Relaxed structures: amorphous SiO2/HfO2 with an oxide layer of 50% Lu and 50% Zr

Each slab has the added oxide between SiO2 below and HfO2 above. Learned potentials melted, quenched and relaxed it. DFT then relaxed only its middle, for up to 12 steps.

A slab (Hf24Lu4O110Si24Zr4), relaxed in r2SCAN:
166
Lattice="10.5 0 0 0 10.5 0 0 0 29" pbc="T T F"
O 7.487 4.775 5.141
O 4.785 4.361 5.25
O 6.222 2.207 5.413
O 2.153 3.563 5.61
O 9.976 4.324 5.575
O 9.567 6.902 5.606
Si 6.265 3.812 5.699
O 1.538 8.068 5.827
O 0.274 1.742 5.9
Si 8.825 5.439 5.904
O 9.984 9.557 5.995
O 6.051 10.086 5.973
O 8.296 1.01 6.067
Si 0.625 3.317 6.145
Si 3.409 4.463 6.133
O 2.889 5.972 6.155
O 4.306 8.141 6.23
Si 10.488 8.053 6.344
Si 6.728 1.001 6.397
Si 9.77 0.587 6.488
Si 2.859 7.511 6.595
Si 5.507 8.925 6.976
O 6.395 3.799 7.32
O 8.242 5.737 7.391
O 6.797 7.999 7.415
O 0.604 3.731 7.699
O 3.838 4.085 7.667
O 6.477 1.127 8.025
O 0.049 7.833 7.996
O 9.853 0.628 8.095
Si 7.15 6.618 8.208
O 2.609 7.785 8.179
Si 5.287 4.387 8.329
O 4.895 9.647 8.295
O 5.663 5.964 8.396
Si 1.307 8.333 8.941
Si 5.811 0.187 9.147
Si 0.384 3.644 9.342
O 1.197 9.913 9.351
Si 0.024 0.549 9.53
O 9.48 4.45 9.577
O 7.791 6.619 9.685
O 0.417 2.092 9.841
O 5.236 3.684 9.795
O 6.957 9.933 10.001
O 4.926 1.069 10.107
O 1.487 7.509 10.287
O 1.393 4.377 10.446
Si 8.755 5.597 10.474
O 9.456 0.053 10.638
Si 4.68 2.512 10.799
O 3.14 2.461 11.241
O 9.809 6.542 11.222
Si 8.021 10.014 11.209
Si 0.694 7.208 11.615
O 7.989 4.797 11.669
O 8.225 8.58 11.941
Si 1.377 4.512 12.083
O 5.354 2.528 12.275
O 0.593 8.576 12.441
O 7.595 0.37 12.522
O 1.556 0.748 12.539
O 1.468 6.092 12.482
O 10.394 3.873 12.562
Si 8.815 4.391 12.997
Hf 3.21 1.98 13.241
O 2.413 3.949 13.206
Si 1.044 9.9 13.229
O 8.29 3.026 13.683
Lu 6.423 1.693 13.88
Zr 8.39 9.059 13.858
O 10.12 10.335 13.943
O 4.403 0.41 13.951
Lu 10.283 2.033 13.98
O 9.04 5.66 13.959
O 1.967 9.47 14.483
O 4.378 2.885 14.812
O 5.355 5.654 14.788
O 1.721 1.878 14.9
O 7.244 7.695 14.951
Lu 3.44 4.843 15.071
O 7.578 10.42 15.063
O 4.774 8.177 15.263
O 9.679 8.15 15.408
Hf 3.747 9.746 15.428
O 1.657 6.302 15.535
Si 5.849 6.982 15.481
O 0.007 3.992 15.622
Hf 10.143 5.947 15.568
O 9.825 1.428 16.054
O 6.594 2.22 16.094
Lu 0.534 9.847 16.242
Zr 1.052 2.654 16.726
Zr 7.955 0.963 16.787
O 2.851 3.525 16.843
O 4.305 0.388 16.928
Hf 4.739 2.485 16.874
Hf 8.099 8.175 16.933
O 2.164 8.515 16.915
O 3.764 6.27 16.995
Si 2.273 6.895 16.976
O 6.365 6.885 17.067
O 9.101 6.364 17.223
O 1.539 0.8 17.623
O 9.417 9.658 17.56
O 6.915 9.814 17.678
O 5.215 4.186 18.053
O 1.445 6.072 18.109
O 8.492 4.147 18.532
O 8.5 1.321 18.686
O 5.264 1.713 18.713
Zr 5.081 6.37 18.698
O 0.605 3.02 18.878
O 4.69 8.246 18.906
Hf 5.176 10.169 19.041
O 8.294 7.964 19.063
Hf 8.665 5.964 19.224
Hf 1.755 1.24 19.539
Hf 8.642 9.903 19.529
Hf 1.74 4.644 19.554
O 2.986 2.904 19.762
Hf 5.077 3.345 19.847
Hf 8.723 2.851 19.902
O 3.41 0.241 20.033
O 3.606 5.46 19.996
O 6.75 5.798 19.971
O 10.417 0.441 20.145
O 10.399 5.468 20.151
O 6.845 10.454 20.179
O 6.91 2.827 20.42
O 1.668 4.247 21.745
O 5.171 4.244 21.743
O 8.666 4.246 21.742
O 1.673 9.497 21.749
O 5.166 9.495 21.743
O 8.668 9.495 21.745
O 1.668 1.525 21.941
O 5.166 1.523 21.942
O 8.668 1.522 21.939
O 1.669 6.775 21.939
O 5.169 6.772 21.937
O 8.669 6.774 21.94
Hf 3.417 0.41 22.231
Hf 6.916 0.41 22.227
Hf 10.418 0.412 22.23
Hf 3.418 5.66 22.226
Hf 6.918 5.66 22.226
Hf 10.418 5.662 22.227
Hf 1.668 2.998 23.329
Hf 5.168 2.998 23.33
Hf 8.667 2.998 23.327
Hf 1.67 8.246 23.331
Hf 5.169 8.247 23.328
Hf 8.669 8.247 23.331
O 3.419 4.293 23.701
O 6.918 4.294 23.704
O 10.415 4.294 23.701
O 3.421 9.542 23.707
O 6.915 9.544 23.702
O 10.417 9.543 23.705
O 3.416 1.851 23.756
O 6.918 1.852 23.752
O 10.417 1.853 23.754
O 3.42 7.099 23.752
O 6.919 7.101 23.752
O 10.419 7.101 23.754

A slab (Hf24Lu4O110Si24Zr4), relaxed in r2SCAN:
166
Lattice="10.5 0 0 0 10.5 0 0 0 29" pbc="T T F"
O 8.751 1.072 5.238
O 0.899 1.515 5.355
O 9.747 3.645 5.445
O 7.981 8.925 5.515
O 6.188 0.344 5.716
O 9.071 6.394 5.722
O 3.649 1.097 5.77
Si 9.928 2.061 5.826
Si 7.746 10.481 5.955
O 7.373 4.471 6.094
Si 8.949 4.845 6.227
Si 2.13 1.106 6.353
Si 8.864 7.868 6.397
O 10.311 8.581 6.476
Si 5.07 1.144 6.568
O 5.533 2.681 6.734
O 1.906 10.106 6.93
Si 6.373 3.944 7.245
O 9.815 1.931 7.455
O 2.064 2.247 7.487
O 8.029 0.079 7.561
O 5.334 5.141 7.586
Si 0.784 9.171 7.613
O 9.45 4.824 7.784
O 8.181 7.773 7.882
O 4.922 0.519 8.068
O 1.421 7.861 8.299
Si 9.256 0.728 8.393
O 7.304 3.575 8.538
O 10.433 10.126 8.625
O 3.167 4.187 8.735
Si 2.384 2.801 8.95
Si 4.35 5.271 8.854
O 3.718 6.763 8.934
Si 8.557 4.507 9.105
Si 2.685 7.91 9.379
Si 4.178 0.344 9.52
Si 7.998 7.53 9.506
O 3.413 9.389 9.495
O 0.954 2.982 9.615
O 3.181 1.613 9.695
O 8.281 5.956 9.726
O 8.843 0.76 9.962
O 5.174 5.019 10.18
O 9.04 8.556 10.191
O 9.135 3.657 10.372
O 6.672 7.717 10.463
O 5.165 0.574 10.822
O 1.982 7.551 10.786
Si 0.188 3.321 10.995
Si 9.404 9.928 10.959
O 0.45 9.662 11.465
O 5.877 3.026 11.577
Lu 7.973 1.948 11.747
Si 5.386 4.627 11.732
O 10.323 1.994 11.82
O 0.999 4.396 11.8
Si 1.172 8.261 11.974
Si 5.021 1.634 12.115
Si 6.671 7.217 12.06
O 6.644 5.572 12.159
O 8.627 10.447 12.251
O 3.53 1.91 12.557
O 4.138 4.775 12.684
O 0.091 7.302 12.688
O 8.05 7.676 12.767
O 5.441 7.81 12.902
O 2.285 8.668 13.069
Lu 2.423 3.616 13.188
O 6.095 1.262 13.267
O 8.509 2.22 13.7
Si 9.349 7.607 13.715
Lu 10.263 0.971 13.751
O 1.814 0.459 14.39
O 0.669 2.965 14.432
O 9.734 9.041 14.447
Si 2.425 9.474 14.434
O 3.954 9.778 14.835
O 9.159 6.504 14.882
Zr 5.12 7.949 14.873
Zr 7.053 2.121 15.027
O 3.492 3.266 15.08
O 6.407 3.965 15.088
O 3.514 6.693 15.308
O 6.647 9.184 15.368
O 6.187 6.403 15.57
Zr 3.42 1.367 15.67
O 1.734 8.712 15.726
Lu 4.574 4.88 15.916
Zr 7.871 5.245 15.864
O 10.069 0.735 16.059
O 8.625 3.261 16.131
O 5.346 1.574 16.204
Hf 0.148 3.095 16.3
Hf 10.349 9.222 16.389
O 7.657 0.806 16.58
O 1.89 2.071 16.741
Si 7.18 9.745 16.719
Hf 2.69 7.311 17.134
O 0.186 4.894 17.195
O 4.3 8.374 17.268
O 8.504 8.997 17.355
O 3.408 5.498 17.651
O 3.637 0.595 17.833
O 7.563 5.396 17.768
O 0.576 7.578 17.752
O 6.339 9.889 18.098
Hf 9.02 1.088 18.177
O 0.359 10.216 18.155
Hf 5.539 1.519 18.281
O 5.185 3.485 18.319
O 10.446 2.361 18.409
Hf 1.846 1.43 18.651
O 7.469 2.298 18.836
Hf 0.015 5.813 18.921
O 2.576 8.136 19.162
Hf 4.345 9.209 19.198
Hf 7.151 4.288 19.373
Hf 3.679 4.563 19.437
O 2.78 2.849 19.465
Hf 7.655 8.731 19.636
Hf 0.735 8.878 19.59
O 9.421 7.719 19.675
O 1.793 5.522 19.841
O 5.812 8.047 19.756
O 8.806 10.473 19.842
O 8.963 5.08 19.931
O 5.264 0.451 19.972
O 5.527 5.289 20.017
O 1.99 10.49 20.037
O 0.278 4.132 21.614
O 3.77 4.125 21.612
O 7.271 4.126 21.61
O 0.27 9.382 21.609
O 3.771 9.377 21.607
O 7.276 9.375 21.608
O 0.273 1.41 21.8
O 3.773 1.403 21.804
O 7.275 1.402 21.803
O 0.275 6.658 21.803
O 3.773 6.652 21.806
O 7.274 6.652 21.804
Hf 2.021 0.291 22.09
Hf 5.522 0.289 22.091
Hf 9.025 0.29 22.093
Hf 2.023 5.539 22.098
Hf 5.523 5.539 22.095
Hf 9.025 5.541 22.094
Hf 0.274 2.876 23.195
Hf 3.772 2.874 23.195
Hf 7.274 2.874 23.193
Hf 0.274 8.128 23.193
Hf 3.774 8.125 23.192
Hf 7.275 8.125 23.193
O 2.021 1.726 23.619
O 5.524 1.726 23.617
O 9.025 1.726 23.621
O 2.023 4.169 23.574
O 5.521 4.167 23.567
O 9.02 4.168 23.565
O 2.023 6.979 23.622
O 5.524 6.977 23.618
O 9.025 6.977 23.62
O 2.022 9.42 23.562
O 5.523 9.418 23.564
O 9.021 9.418 23.568

A slab (Hf24Lu4O110Si24Zr4), relaxed in r2SCAN:
166
Lattice="10.5 0 0 0 10.5 0 0 0 30" pbc="T T F"
O 8.5 3.417 5.256
O 6.526 1.433 5.774
Si 7.221 2.867 6.176
O 3.839 0.305 6.344
O 5.876 3.805 6.389
Si 9.366 3.855 6.646
Si 5.399 0.698 6.741
O 9.153 5.465 6.798
O 0.466 3.497 6.865
O 6.089 9.77 7.008
O 1.533 9.385 7.195
Si 2.679 0.043 7.492
O 8.234 2.994 7.528
O 3.312 3.668 7.489
O 7.688 7.738 7.586
O 1.906 1.447 7.724
Si 4.943 3.433 7.699
Si 1.785 3.06 7.791
O 5.182 1.82 7.931
Si 8.811 6.591 7.919
O 10.291 7.312 8.111
Si 6.584 8.789 8.176
Si 1.046 8.331 8.374
O 2.461 7.602 8.817
O 5.242 8.067 8.798
O 3.459 9.999 8.838
O 5.672 4.279 8.879
O 8.081 5.749 9.116
O 7.314 9.8 9.225
O 1.367 3.552 9.287
Si 3.756 8.474 9.37
O 0.505 9.265 9.588
Si 6.692 5.148 9.823
O 7.881 1.696 9.927
Si 7.753 0.176 10.473
O 0.763 1.269 10.511
Si 0.79 2.903 10.673
O 5.825 6.217 10.714
O 9.744 3.399 10.782
Si 0.248 10.275 10.791
O 7.242 4.121 10.913
Si 8.247 2.886 10.964
O 4.043 8.17 10.965
O 9.168 10.214 11.098
O 6.682 0.106 11.691
Si 5.002 7.109 11.789
O 1.568 3.379 11.972
O 1.04 9.626 12.027
O 7.98 2.225 12.422
O 4.004 6.286 12.811
Si 6.777 1.225 12.876
O 6.027 7.747 12.9
O 5.254 1.818 12.994
O 0.296 7.258 13.059
Si 1.014 8.693 13.308
O 2.605 1.147 13.653
O 8.394 7.06 13.728
O 2.572 8.32 13.699
O 9.802 4.768 13.803
Lu 1.56 3.129 14.003
Si 9.809 6.398 14.015
Si 4.092 1.68 14.09
Si 3.246 6.877 14.11
Si 6.912 7.466 14.238
O 7.207 0.711 14.313
O 7.398 3.739 14.407
O 10.046 2.351 14.605
O 2.164 5.72 14.564
O 0.613 9.563 14.611
Si 8.982 3.576 14.652
O 3.709 3.105 14.796
O 6.987 8.745 15.238
O 4.384 0.616 15.337
O 6.547 6.247 15.299
Zr 2.285 10.338 15.4
O 4.003 7.33 15.469
O 10.376 6.486 15.565
Si 1.218 5.61 15.929
O 1.098 4.031 16.147
Zr 6.731 0.411 16.171
Zr 6.795 4.353 16.238
O 8.858 3.767 16.34
O 1.803 1.469 16.367
O 6.075 2.273 16.601
Lu 10.337 2.231 16.902
Lu 3.902 2.59 16.914
O 8.597 0.506 17.129
Lu 6.96 7.672 17.094
O 2.323 9.298 17.145
O 4.969 4.512 17.165
O 1.947 6.221 17.234
Zr 3.521 7.573 17.392
O 5.59 9.653 17.396
O 7.664 5.716 17.757
O 5.311 6.982 18.081
O 0.164 1.008 18.792
O 3.572 0.988 18.775
O 3.332 3.647 18.91
O 10.456 3.613 18.865
O 7.604 8.652 18.891
O 0.037 9.003 19.043
O 6.951 3.757 19.145
Hf 5.146 5.008 19.118
O 10.448 6.168 19.073
Hf 8.838 10.356 19.067
O 6.931 0.785 19.166
Hf 8.797 4.934 19.235
O 3.378 6.153 19.173
O 3.532 8.842 19.192
Hf 1.767 10.168 19.198
Hf 1.647 5.106 19.343
Hf 5.162 10.3 19.276
Hf 0.047 2.345 20.524
Hf 3.484 2.394 20.534
Hf 10.435 7.661 20.537
O 8.837 1.26 20.609
Hf 6.982 2.325 20.558
O 8.544 6.434 20.591
O 5.441 6.494 20.633
Hf 7.058 7.765 20.621
O 1.797 1.208 20.672
Hf 3.563 7.518 20.682
O 5.164 1.293 20.794
O 1.689 6.517 20.844
O 5.096 3.826 20.942
O 1.688 3.802 20.967
O 8.821 3.753 20.986
O 1.747 9.042 20.971
O 5.345 9.061 20.965
O 8.785 9.036 21.062
O 0.003 2.664 22.673
O 3.501 2.657 22.674
O 6.997 2.66 22.677
O 0.002 7.914 22.674
O 3.502 7.908 22.665
O 7.002 7.912 22.67
O 0.001 5.191 22.871
O 3.502 5.182 22.861
O 7.003 5.187 22.864
O 0.003 10.44 22.86
O 3.503 10.435 22.868
O 7.004 10.44 22.863
Hf 1.749 4.072 23.156
Hf 5.252 4.068 23.155
Hf 8.753 4.074 23.158
Hf 1.752 9.322 23.152
Hf 5.254 9.322 23.152
Hf 8.754 9.323 23.152
Hf 3.503 6.656 24.249
Hf 0.004 1.407 24.254
Hf 3.503 1.405 24.258
Hf 7.003 1.405 24.258
Hf 0.003 6.661 24.259
Hf 7.003 6.658 24.253
O 1.749 2.699 24.631
O 5.248 2.701 24.634
O 8.755 2.699 24.628
O 1.755 7.951 24.625
O 5.252 7.95 24.623
O 8.752 7.953 24.626
O 1.751 0.257 24.681
O 5.255 0.259 24.68
O 8.754 0.257 24.68
O 1.755 5.51 24.682
O 5.253 5.509 24.676
O 8.75 5.511 24.687

A slab (Hf24Lu4O110Si24Zr4), relaxed in r2SCAN:
166
Lattice="10.5 0 0 0 10.5 0 0 0 29" pbc="T T F"
O 1.021 2.878 5.274
O 8.848 3.365 5.254
O 9.662 0.844 5.405
O 3.728 3.622 5.44
O 8.934 8.699 5.402
O 1.872 5.429 5.461
O 8.555 5.945 5.484
O 5.6 1.878 5.742
O 6.349 4.383 5.736
Si 10.038 2.383 5.794
Si 2.183 3.877 5.87
Si 7.954 4.515 6
O 3.03 7.819 6.088
Si 8.817 10.15 6.136
Si 5.149 3.364 6.188
Si 9.135 7.288 6.203
O 4.617 9.996 6.257
O 7.244 10.468 6.253
Si 1.817 6.752 6.416
O 0.26 7.228 6.381
Si 5.798 0.552 6.633
Si 4.233 8.568 6.923
O 5.679 7.827 7.118
O 10.024 2.492 7.422
O 2.139 3.711 7.49
O 8.171 4.303 7.616
O 8.223 7.359 7.562
O 9.385 9.998 7.637
O 4.959 3.397 7.816
O 2.187 6.271 7.928
O 5.723 0.973 8.215
Si 6.803 7.678 8.287
Si 9.48 3.697 8.364
O 3.749 8.803 8.437
O 1.15 9.013 8.435
O 0.044 4.913 8.466
Si 1.66 4.864 8.523
Si 10.202 9.527 8.919
Si 5.331 2.368 8.983
O 6.415 6.317 9.078
O 6.71 9.039 9.08
Si 2.476 8.806 9.428
O 6.293 3.456 9.751
O 0.17 0.346 9.884
O 9.059 3.34 9.885
O 4.159 1.954 10.005
O 2.277 4.515 9.987
O 9.16 8.791 9.968
Si 6.147 5.081 10.08
Si 7.691 9.576 10.204
O 7.668 0.666 10.336
O 2.978 10.032 10.318
O 2.09 7.647 10.491
O 4.675 5.338 10.668
Si 3.542 0.851 11.024
O 7.407 5.179 11.11
Si 8.332 3.837 11.248
Si 3.282 4.747 11.272
Si 0.617 0.72 11.444
O 2.139 1.357 11.652
O 7.253 9.085 11.674
O 4.787 0.377 12.012
O 10.26 1.963 12.075
O 7.412 2.76 12.081
Si 1.864 7.307 12.116
Zr 6.955 0.739 12.28
O 2.568 5.815 12.267
O 0.345 9.919 12.313
O 3.649 3.604 12.362
O 9.368 4.316 12.418
Lu 9.282 8.595 12.541
O 0.334 7.19 12.559
O 2.721 8.279 13.046
Si 10.187 3.125 13.203
O 8.396 0.006 13.481
Lu 4.379 9.294 13.531
O 1.033 3.696 13.816
O 6.428 1.544 14.101
Lu 7.098 3.638 14.172
O 6.061 8.27 14.171
Zr 2.939 4.021 14.257
O 9.158 2.678 14.407
O 6.506 5.69 14.419
O 8.646 7.487 14.449
Si 7.071 7.205 14.772
O 4.004 0.19 14.967
O 5.041 3.668 15.102
Zr 8.317 0.937 15.278
O 3.27 5.686 15.33
Zr 5.066 1.534 15.729
O 2.768 2.67 15.792
Lu 10.213 8.051 15.891
O 9.344 9.872 16.095
O 7.273 2.652 16.223
Hf 5.098 5.574 16.159
O 6.745 0.082 16.29
O 6.849 7.008 16.392
O 1.205 7.659 17.347
O 4.294 7.167 17.527
O 4.301 1.586 17.64
O 9.096 1.262 17.71
Hf 2.667 2.915 17.747
O 3.855 4.607 17.722
O 6.349 4.799 17.676
O 9.111 7.874 17.71
Hf 7.913 9.844 17.823
O 1.3 4.569 17.874
O 8.873 4.671 17.93
Hf 2.433 6.263 18.056
Hf 7.772 2.853 18.165
Hf 7.609 6.418 18.267
O 6.702 8.44 18.583
O 6.863 0.8 18.781
O 1.21 2.191 18.841
O 0.976 9.808 19.229
Hf 10.322 4.681 19.322
Hf 4.948 7.974 19.317
Hf 10.495 8.12 19.298
Hf 10.338 0.941 19.357
Hf 5.079 1.202 19.435
Hf 5.096 4.608 19.395
O 6.312 3.025 19.57
O 1.054 6.396 19.603
O 6.229 6.292 19.73
O 4.209 9.84 19.745
O 8.971 9.751 19.719
O 3.742 2.912 19.802
O 9.19 2.878 19.81
O 3.649 6.322 19.829
O 9.034 6.342 19.824
O 4.946 1.098 21.491
O 10.194 1.095 21.471
O 4.944 4.597 21.49
O 10.194 4.59 21.475
O 4.947 8.092 21.489
O 10.194 8.096 21.473
O 2.418 1.094 21.678
O 7.665 1.091 21.675
O 2.42 4.591 21.681
O 7.665 4.593 21.668
O 2.421 8.096 21.68
O 7.666 8.091 21.665
Hf 3.536 2.842 21.976
Hf 8.783 2.843 21.953
Hf 3.537 6.344 21.974
Hf 8.784 6.342 21.953
Hf 3.535 9.845 21.973
Hf 8.783 9.842 21.952
Hf 0.942 1.092 23.061
Hf 6.201 1.091 23.072
Hf 0.946 4.59 23.063
Hf 6.202 4.592 23.07
Hf 0.945 8.093 23.061
Hf 6.203 8.089 23.068
O 4.907 2.846 23.45
O 10.151 2.842 23.428
O 4.906 6.344 23.449
O 10.152 6.343 23.427
O 4.906 9.845 23.445
O 10.15 9.848 23.427
O 2.093 2.84 23.497
O 7.35 2.843 23.486
O 2.092 6.342 23.49
O 7.35 6.342 23.484
O 2.091 9.843 23.494
O 7.349 9.836 23.486

A slab (Hf24Lu4O110Si24Zr4), relaxed in r2SCAN:
166
Lattice="10.5 0 0 0 10.5 0 0 0 29" pbc="T T F"
O 0.058 4.29 5.091
O 0.013 8.662 5.083
O 9.067 2.102 5.199
O 8.322 10.027 5.161
O 1.52 6.485 5.333
O 8.272 7.332 5.356
O 2.578 8.879 5.422
O 6.614 1.457 5.48
O 2.605 4.09 5.456
O 8.034 4.657 5.553
Si 9.034 8.709 5.732
Si 8.101 0.973 5.835
Si 9.26 3.594 5.76
Si 1.323 4.971 5.83
Si 1.286 8.006 5.811
O 4.821 10.1 5.846
O 4.25 2.17 5.94
O 4.728 7.453 5.977
Si 5.319 1.043 6.336
O 4.949 4.838 6.278
Si 3.943 8.838 6.273
Si 3.852 3.66 6.368
Si 8.076 6.075 6.36
Si 5.199 6.271 6.983
O 6.773 6.34 7.244
O 9.481 3.463 7.377
O 9.29 6.03 7.441
O 1.049 8.034 7.423
O 9.126 8.83 7.357
O 8.233 0.871 7.458
O 1.112 4.947 7.458
O 5.707 0.946 7.926
O 3.523 3.583 7.928
O 3.565 8.89 7.852
Si 10.117 4.784 8.081
O 4.507 6.543 8.43
Si 10.39 8.672 8.359
Si 7.152 0.854 8.677
O 1.491 1.993 8.705
O 0.248 10.194 8.761
Si 2.657 3.022 9.194
Si 3.41 9.037 9.407
O 7.733 2.198 9.502
Si 1.224 0.65 9.595
O 9.59 4.462 9.579
O 6.957 10.172 9.739
O 10.361 7.828 9.76
O 2.66 10.393 9.776
O 2.122 4.378 9.892
Zr 3.363 5.889 9.908
O 2.436 7.753 9.888
O 4.749 8.836 10.25
O 3.68 2.372 10.252
Si 8.519 3.412 10.309
Si 1.031 7.857 10.921
Si 5.913 9.77 10.943
O 0.698 1.149 10.992
O 7.328 4.25 11.03
O 5.021 0.542 11.521
O 4.372 5.859 11.517
O 9.419 2.874 11.555
O 1.207 6.444 11.695
Si 4.027 1.851 11.764
O 1.313 9.103 11.8
O 8.938 0.313 12.101
Si 10.045 1.426 12.081
O 6.606 9.142 12.198
O 4.925 2.967 12.493
O 2.803 1.398 12.671
Zr 6.61 3.85 12.814
Lu 3.102 9.697 12.987
Si 4.199 6.351 13.082
O 4.147 7.909 13.238
Si 1.255 6.051 13.338
Lu 7.433 0.058 13.528
O 0.411 4.71 13.514
O 0.083 1.863 13.579
O 2.821 5.686 13.638
O 7.744 2.438 13.651
O 5.558 5.624 13.708
O 7.959 5.064 14.114
Hf 9.515 3.55 14.155
O 0.618 7.202 14.249
O 1.647 9.814 14.434
O 4.09 0.294 14.632
O 8.885 9.752 14.798
Lu 2.047 1.336 15.04
Si 6.641 5.537 15.005
Zr 0.078 8.928 15.215
O 6.745 0.475 15.615
O 6.173 4.144 15.671
O 6.66 6.872 15.844
O 9.982 3.166 16
O 0.294 0.353 16.254
Hf 4.955 0.121 16.358
Lu 8.704 1.054 16.369
O 2.444 3.047 16.654
O 2.916 0.52 16.973
O 0.027 8.459 17.265
O 4.703 5.474 17.507
O 5.071 8.929 17.46
O 7.644 2.517 17.562
Hf 0.792 3.729 17.577
Hf 5.934 3.788 17.642
O 5.166 1.7 17.722
O 2.049 5.537 17.701
Hf 5.938 7.071 17.742
Zr 1.201 10.3 18.023
O 8.287 -0.001 18.215
O 7.11 5.285 18.229
O 10.063 5.3 18.159
O 0.843 1.857 18.306
Hf 0.958 7.018 18.443
O 2.364 8.538 18.372
Hf 3.081 2.114 18.466
O 7.674 7.616 18.758
Hf 6.966 1.355 19.056
O 4.388 3.562 19.139
Hf 3.451 5.353 19.233
Hf 8.603 5.797 19.42
O 4.599 7.121 19.373
O 2.791 0.449 19.521
Hf 3.995 9.073 19.511
Hf 8.857 9.079 19.542
O 1.895 3.67 19.63
O 5.657 10.387 19.733
O 0.179 9.905 19.778
O 6.765 3.213 19.944
O 9.941 7.301 19.856
O 1.905 6.432 20.184
O 7.86 0.856 20.821
O 9.945 4.816 21.111
O 2.754 9.07 21.126
O 10.33 1.609 21.171
O 7.757 5.902 21.263
O 7.929 8.733 21.319
O 4.34 5.116 21.38
O 5.245 8.491 21.461
Hf 0.848 3.285 21.625
Hf 5.832 3.598 21.646
Hf 6.274 10.336 21.728
Hf 1.133 10.44 21.66
O 5.137 1.676 21.801
Hf 0.74 6.547 21.882
O 0.282 8.516 21.997
O 2.161 1.836 22.152
Hf 6.412 7.02 22.408
Hf 8.831 1.521 22.571
O 1.776 4.742 22.631
O 7.465 3.016 22.692
Hf 8.62 4.829 22.788
Hf 3.619 8.656 22.864
Hf 9.004 8.8 23.029
O 6.342 5.092 23.095
O 2.323 7.07 23.09
O 10.152 0.072 23.181
Hf 3.747 1.427 23.234
O 9.928 3.209 23.214
Hf 3.63 5.329 23.194
O 7.654 10.478 23.236
O 9.703 6.489 23.274
O 2.425 10.218 23.393
O 4.938 10.237 23.354
O 4.708 7.042 23.627
O 4.077 3.377 23.709
O 7.471 7.778 23.801
